Relaxed crystal structures

Ca2LuTaO6 (P21/c), relaxed in r2SCAN:
{"group": "P2_1/n", "cell": {"a": 5.555, "b": 5.764, "c": 7.987, "beta": 90.05}, "sites": [["Ca", "4e", 0.9856, 0.0532, 0.2478], ["Lu", "2c", 0, 0.5, 0], ["Ta", "2b", 0.5, 0, 0], ["O", "4e", 0.1083, 0.4571, 0.2636], ["O", "4e", 0.6832, 0.2866, 0.0614], ["O", "4e", 0.2103, 0.1878, 0.9465]]}

CaLu2HfO6 (Pc), relaxed in r2SCAN:
{"group": "Pn", "cell": {"a": 5.527, "b": 5.798, "c": 8.046, "beta": 90.02}, "sites": [["Ca", "2a", 0.983, 0.7953, 0.25], ["Lu", "2a", 0.0206, 0.6827, 0.7512], ["Lu", "2a", -0.0039, 0.244, -0.0005], ["Hf", "2a", 0.495, 0.7545, -0.0009], ["O", "2a", 0.1416, 0.197, 0.2577], ["O", "2a", 0.8773, 0.3154, 0.7407], ["O", "2a", 0.6579, 0.0647, 0.0686], ["O", "2a", 0.2928, 0.4683, 0.9234], ["O", "2a", 0.1796, 0.9269, 0.9299], ["O", "2a", 0.7817, 0.5492, 0.0653]]}

CaYbHf2O6 (P21/m), relaxed in r2SCAN:
{"group": "P2_1/m", "cell": {"a": 5.748, "b": 7.964, "c": 5.547, "beta": 89.93}, "sites": [["Ca", "2e", 0.0524, 0.25, 0.9864], ["Yb", "2e", 0.5568, 0.25, 0.5169], ["Hf", "2c", 0, 0, 0.5], ["Hf", "2b", 0.5, 0, 0], ["O", "2e", 0.4599, 0.25, 0.1091], ["O", "2e", 0.9618, 0.25, 0.3934], ["O", "4f", 0.2991, 0.0566, 0.6979], ["O", "4f", 0.7982, 0.0576, 0.8016]]}

CaLu2HfO6 (P-1), relaxed in r2SCAN:
{"group": "P-1", "cell": {"a": 6.355, "b": 5.378, "c": 7.638, "alpha": 89.12, "beta": 89.48, "gamma": 107.08}, "sites": [["Hf", "1a", 0, 0, 0], ["Lu", "1d", 0.5, 0, 0], ["Lu", "1b", 0, 0, 0.5], ["Hf", "1f", 0.5, 0, 0.5], ["Ca", "2i", 0.1292, 0.5138, 0.2468], ["Lu", "2i", 0.63, 0.514, 0.2441], ["O", "2i", 0.9448, 0.8185, 0.2453], ["O", "2i", 0.4658, 0.8153, 0.2587], ["O", "2i", 0.3112, 0.2758, 0.0567], ["O", "2i", 0.823, 0.2626, 0.0638], ["O", "2i", 0.333, 0.2649, 0.424], ["O", "2i", 0.8006, 0.2698, 0.4278]]}

CaLu2HfO6 (Pmn21), relaxed in r2SCAN:
{"group": "Pmn2_1", "cell": {"a": 3.216, "b": 6.076, "c": 12.236}, "sites": [["Lu", "2a", 0, 0.5269, 0.544], ["Hf", "2a", 0, 0.0001, 0.9637], ["Ca", "2a", 0, 0.8729, 0.2142], ["Lu", "2a", 0, 0.3683, 0.2901], ["O", "2a", 0, 0.797, 0.412], ["O", "2a", 0, 0.2506, 0.1025], ["O", "2a", 0, 0.1303, 0.5567], ["O", "2a", 0, 0.6167, 0.9357], ["O", "2a", 0, 0.9116, 0.7968], ["O", "2a", 0, 0.4314, 0.719]]}

CaLu2HfO6 (Pmc21), no spin, relaxed in r2SCAN:
{"group": "Pmc2_1", "cell": {"a": 3.243, "b": 8.425, "c": 8.61}, "sites": [["Hf", "2a", 0, 0.0619, 0.99], ["Lu", "2b", 0.5, 0.439, -0.0022], ["Ca", "2a", 0, 0.265, 0.3006], ["Lu", "2b", 0.5, 0.2477, 0.6828], ["O", "2a", 0, 0.6249, 0.041], ["O", "2b", 0.5, 0.8994, 0.9554], ["O", "2a", 0, 0.2929, 0.8838], ["O", "2b", 0.5, 0.1845, 0.0938], ["O", "2a", 0, 0.9474, 0.2204], ["O", "2b", 0.5, 0.5367, 0.7565]]}

CaLu2HfO6 (Pmn21), no spin, relaxed in r2SCAN:
{"group": "Pmn2_1", "cell": {"a": 3.252, "b": 8.527, "c": 8.492}, "sites": [["Hf", "2a", 0, 0.75, 0.311], ["Lu", "2a", 0, 0.2406, 0.1896], ["Ca", "2a", 0, 0.0648, 0.5066], ["Lu", "2a", 0, 0.5555, 0.9901], ["O", "2a", 0, 0.7798, 0.866], ["O", "2a", 0, 0.3024, 0.6408], ["O", "2a", 0, 0.6383, 0.5495], ["O", "2a", 0, 0.1545, 0.9335], ["O", "2a", 0, 0.9728, 0.2027], ["O", "2a", 0, 0.4917, 0.3001]]}

CaLu2HfO6 (P21), relaxed in r2SCAN:
{"group": "P2_1", "cell": {"a": 5.52, "b": 5.771, "c": 8.083, "beta": 89.77}, "sites": [["Ca", "2a", 0.7486, 0.048, -0.0031], ["Lu", "2a", 0.7691, 0.9394, 0.5048], ["Lu", "2a", 0.7459, 0.4995, 0.7508], ["Hf", "2a", 0.2613, 0.0024, 0.7482], ["O", "2a", 0.8514, 0.4464, 0.011], ["O", "2a", 0.6058, 0.5695, 0.4958], ["O", "2a", 0.4147, 0.318, 0.8043], ["O", "2a", 0.0684, 0.7067, 0.6677], ["O", "2a", 0.9575, 0.1952, 0.6699], ["O", "2a", 0.5838, 0.8396, 0.7863]]}

CaLu2HfO6 (Pmn21), no spin, relaxed in r2SCAN:
{"group": "Pmn2_1", "cell": {"a": 3.202, "b": 5.855, "c": 12.634}, "sites": [["Lu", "2a", 0, 0.4994, 0.544], ["Lu", "2a", 0, 0.0034, 0.9356], ["Ca", "2a", 0, 0.9432, 0.1865], ["Hf", "2a", 0, 0.4386, 0.2914], ["O", "2a", 0, 0.7588, 0.3893], ["O", "2a", 0, 0.3175, 0.1179], ["O", "2a", 0, 0.1128, 0.5457], ["O", "2a", 0, 0.5985, 0.9229], ["O", "2a", 0, 0.8506, 0.7774], ["O", "2a", 0, 0.3832, 0.721]]}
